Relaxed surfaces of MnCa4O5 (C2/m)

Miller indices refer to the conventional cell with roughly a = 11.1 Å, b = 3.3 Å, c = 8.2 Å, beta = 119.5°. A slab's termination, or an adsorbate's site, needn't be the most stable one. Unless it was free, the lattice is the bulk crystal's, which may come from another functional.

A (31-2) slab (40 Ca, 10 Mn and 50 O atoms), relaxed in r2SCAN+U:
100
Lattice="7.4675 0 0 0.0115 14.9568 0 0 0 24.5719" pbc="T T F"
Ca 3.723 3.794 7.536
Ca 3.729 11.272 7.536
Ca 5.19 0.73 7.566
O 2.961 1.421 7.613
Ca 0.756 2.186 7.57
O 5.974 2.985 7.562
O 1.52 4.564 7.596
Ca 6.769 5.258 7.565
O 4.422 6.016 7.607
Ca 5.196 8.209 7.566
O 2.967 8.899 7.613
Ca 0.762 9.665 7.57
O 5.98 10.464 7.562
O 1.525 12.042 7.596
Ca 6.775 12.737 7.565
O 4.428 13.494 7.607
O 0.057 7.458 7.708
O 0.063 14.936 7.708
Mn 2.223 6.744 7.772
Mn 2.229 14.222 7.772
Mn 7.439 0.009 9.917
O 5.263 0.733 9.95
Ca 2.983 1.486 9.935
O 0.744 2.21 9.906
Ca 5.976 2.958 9.914
O 3.733 3.738 9.901
Ca 1.49 4.513 9.917
O 6.73 5.266 9.901
Ca 4.503 6.001 9.933
O 2.201 6.754 9.928
Mn 7.445 7.488 9.917
O 5.269 8.211 9.95
Ca 2.989 8.964 9.935
O 0.75 9.689 9.906
Ca 5.982 10.437 9.914
O 3.739 11.216 9.901
Ca 1.495 11.991 9.917
O 6.735 12.744 9.901
Ca 4.509 13.48 9.933
O 2.207 14.232 9.928
O 7.4 0.023 12.227
O 7.406 7.502 12.227
Mn 5.22 0.75 12.286
O 3.039 1.477 12.345
Ca 0.728 2.221 12.275
O 5.959 2.949 12.279
Ca 3.734 3.707 12.305
O 1.489 4.489 12.286
Ca 6.711 5.272 12.267
O 4.486 6.029 12.292
Ca 2.249 6.758 12.297
Mn 5.225 8.228 12.286
O 3.044 8.955 12.345
Ca 0.734 9.699 12.275
O 5.964 10.427 12.279
Ca 3.739 11.185 12.305
O 1.494 11.968 12.286
Ca 6.717 12.75 12.267
O 4.492 13.508 12.292
Ca 2.255 14.236 12.297
Ca 7.456 0.014 14.637
O 5.176 0.767 14.622
O 0.776 2.225 14.644
Ca 5.942 2.977 14.639
Ca 7.461 7.492 14.637
O 5.181 8.246 14.622
O 0.782 9.703 14.644
Ca 5.948 10.455 14.639
Mn 3 1.491 14.655
O 3.715 3.712 14.671
Ca 1.488 4.465 14.655
O 6.712 5.241 14.671
Ca 4.469 6.02 14.658
O 2.233 6.768 14.666
Mn 3.006 8.969 14.655
O 3.721 11.191 14.671
Ca 1.494 11.944 14.655
O 6.718 12.719 14.671
Ca 4.475 13.499 14.658
O 2.239 14.246 14.666
Mn 0.754 2.235 16.799
Mn 0.76 9.713 16.799
O 2.92 1.521 16.864
O 2.926 8.999 16.864
O 0.011 0.079 16.958
Ca 5.249 0.769 17.006
O 6.023 2.963 16.965
Ca 3.676 3.72 17.007
O 1.458 4.415 16.976
Ca 6.722 5.184 17.036
O 4.471 5.993 17.01
Ca 2.221 6.792 17.002
O 0.016 7.558 16.958
Ca 5.255 8.248 17.006
O 6.028 10.441 16.965
Ca 3.682 11.199 17.007
O 1.463 11.893 16.976
Ca 6.728 12.663 17.036
O 4.476 13.471 17.01
Ca 2.227 14.271 17.002

A (101) slab (40 Ca, 10 Mn and 50 O atoms), relaxed in r2SCAN+U:
100
Lattice="6.6906 0 0 0 16.6662 0 0 0 24.5602" pbc="T T F"
Ca -0.001 9.927 7.541
Ca 3.345 9.927 7.541
Ca 3.344 13.32 7.528
Ca 6.69 13.32 7.528
Ca 3.344 0.044 7.581
Ca 6.689 0.044 7.581
O 1.671 1.721 7.635
O 5.016 1.721 7.635
Ca 3.344 3.394 7.569
Ca 6.689 3.394 7.569
O 1.67 5.115 7.619
O 5.016 5.115 7.619
O 1.672 8.214 7.622
O 5.018 8.214 7.622
O 1.672 11.621 7.559
O 5.017 11.621 7.559
O 1.671 15.005 7.568
O 5.017 15.005 7.568
Mn 0 6.663 7.724
Mn 3.345 6.663 7.724
O 3.344 0.07 9.884
O 6.69 0.07 9.884
Mn 1.672 1.679 9.862
Mn 5.017 1.679 9.862
O 3.344 3.282 9.877
O 6.69 3.282 9.877
Ca 1.672 4.999 9.92
Ca 5.017 4.999 9.92
O -0.001 6.659 9.934
O 3.345 6.659 9.934
Ca 1.672 8.321 9.93
Ca 5.018 8.321 9.93
O 0 9.989 9.914
O 3.345 9.989 9.914
Ca 1.672 11.683 9.932
Ca 5.018 11.683 9.932
O 3.345 13.347 9.914
O 6.69 13.347 9.914
Ca 1.672 15.001 9.915
Ca 5.017 15.001 9.915
O 1.672 1.646 12.202
O 5.018 1.646 12.202
Ca 0 3.306 12.219
Ca 3.345 3.306 12.219
Ca 0 16.66 12.228
Ca 3.345 16.66 12.228
O 1.673 5.003 12.28
O 5.018 5.003 12.28
Ca 0 6.7 12.341
Ca 3.346 6.7 12.341
Ca 0 10.012 12.333
Ca 3.346 10.012 12.333
O 1.673 11.754 12.294
O 5.018 11.754 12.294
Mn 0 13.336 12.28
Mn 3.345 13.336 12.28
O 1.672 14.919 12.266
O 5.018 14.919 12.266
O 1.673 8.361 12.358
O 5.018 8.361 12.358
O 0 0.018 14.646
O 3.346 0.018 14.646
Ca 1.673 1.686 14.63
Ca 5.018 1.686 14.63
O 0.001 3.348 14.626
O 3.346 3.348 14.626
Ca 1.673 5.008 14.64
Ca 5.019 5.008 14.64
Ca 1.673 11.672 14.646
Ca 5.019 11.672 14.646
O 0.001 13.326 14.646
O 3.346 13.326 14.646
Ca 1.673 14.99 14.629
Ca 5.018 14.99 14.629
O 0.001 6.725 14.683
O 3.346 6.725 14.683
Mn 1.674 8.328 14.698
Mn 5.019 8.328 14.698
O 0.001 9.937 14.676
O 3.346 9.937 14.676
Mn 0 3.344 16.836
Mn 3.346 3.344 16.836
O 1.673 1.793 16.938
O 5.018 1.793 16.938
O 1.675 4.892 16.941
O 5.02 4.892 16.941
O 1.674 8.285 16.926
O 5.02 8.285 16.926
Ca 0.001 0.079 17.019
Ca 3.346 0.079 17.019
Ca 0.001 6.613 16.991
Ca 3.347 6.613 16.991
Ca 0.001 9.963 16.98
Ca 3.346 9.963 16.98
O 1.674 11.667 16.992
O 5.019 11.667 16.992
Ca 0.001 13.353 17.032
Ca 3.346 13.353 17.032
O 1.674 15.051 17.002
O 5.019 15.051 17.002

A (201) slab (32 Ca, 8 Mn and 40 O atoms), relaxed in r2SCAN+U:
80
Lattice="6.6906 0 0 -1.6726 11.9045 0 0 0 28.2643" pbc="T T F"
Mn 5.018 11.304 7.752
O -0.145 10.111 7.905
O 3.49 10.112 7.904
Ca 1.673 8.693 8.146
Ca 5.018 8.445 8.26
O 0.029 6.974 8.634
O 3.316 6.974 8.633
Ca 1.671 5.404 8.886
Ca 5.021 5.36 8.902
O -0.004 3.732 9.215
O 3.35 3.742 9.199
O 0.001 0.456 9.547
Ca 1.703 2.141 9.474
Ca 4.987 2.13 9.48
O 3.344 0.546 9.938
Ca 0.061 10.748 10.115
Ca 3.284 10.745 10.115
O 5.016 9.013 10.512
O 1.674 9.057 10.463
Mn 0.012 7.473 10.801
Mn 3.333 7.468 10.796
O 5.015 5.884 11.145
O 1.676 5.9 11.155
Ca 0.002 4.219 11.513
Ca 3.343 4.216 11.513
O 1.655 2.589 11.819
O 5.036 2.588 11.823
Ca 0.001 0.971 12.183
Ca 3.344 0.978 12.183
O -0.015 11.213 12.47
O 3.361 11.214 12.465
Ca 1.672 9.546 12.773
Ca 5.018 9.543 12.759
O 0.007 7.919 13.097
O 3.339 7.919 13.118
Ca 1.672 6.313 13.449
Ca 5.019 6.317 13.439
O -0.001 4.598 13.833
O 3.347 4.584 13.802
Mn 1.673 3.044 14.135
Mn 5.018 3.047 14.13
O 0.001 1.494 14.431
O 3.344 1.508 14.462
Ca -0.001 11.679 14.824
Ca 3.346 11.683 14.814
O 1.679 10.077 15.146
O 5.011 10.078 15.167
Ca 3.345 8.45 15.49
Ca 0 8.453 15.504
O 1.657 6.782 15.799
O 5.033 6.783 15.794
Ca -0.001 5.121 16.081
Ca 3.347 5.114 16.081
O 1.655 3.504 16.44
O 5.036 3.503 16.444
Ca -0.002 1.872 16.75
Ca 3.347 1.875 16.75
O 1.677 0.207 17.118
O 5.015 0.191 17.109
Mn 1.684 10.528 17.468
Mn 5.005 10.522 17.463
O 3.345 8.939 17.8
O 0.003 8.983 17.751
Ca 4.957 7.248 18.149
Ca 1.734 7.251 18.148
O 3.347 5.546 18.325
O -0.001 5.636 18.716
Ca 1.704 3.961 18.784
Ca 4.987 3.951 18.789
O 0.004 2.359 19.048
O 3.341 2.349 19.064
Ca 1.669 0.731 19.362
Ca 5.02 0.687 19.377
O 1.702 11.022 19.631
O 4.989 11.022 19.63
Ca 0 9.551 20.003
Ca 3.345 9.303 20.117
O 1.528 7.884 20.36
O 5.163 7.885 20.359
Mn 0 6.691 20.511
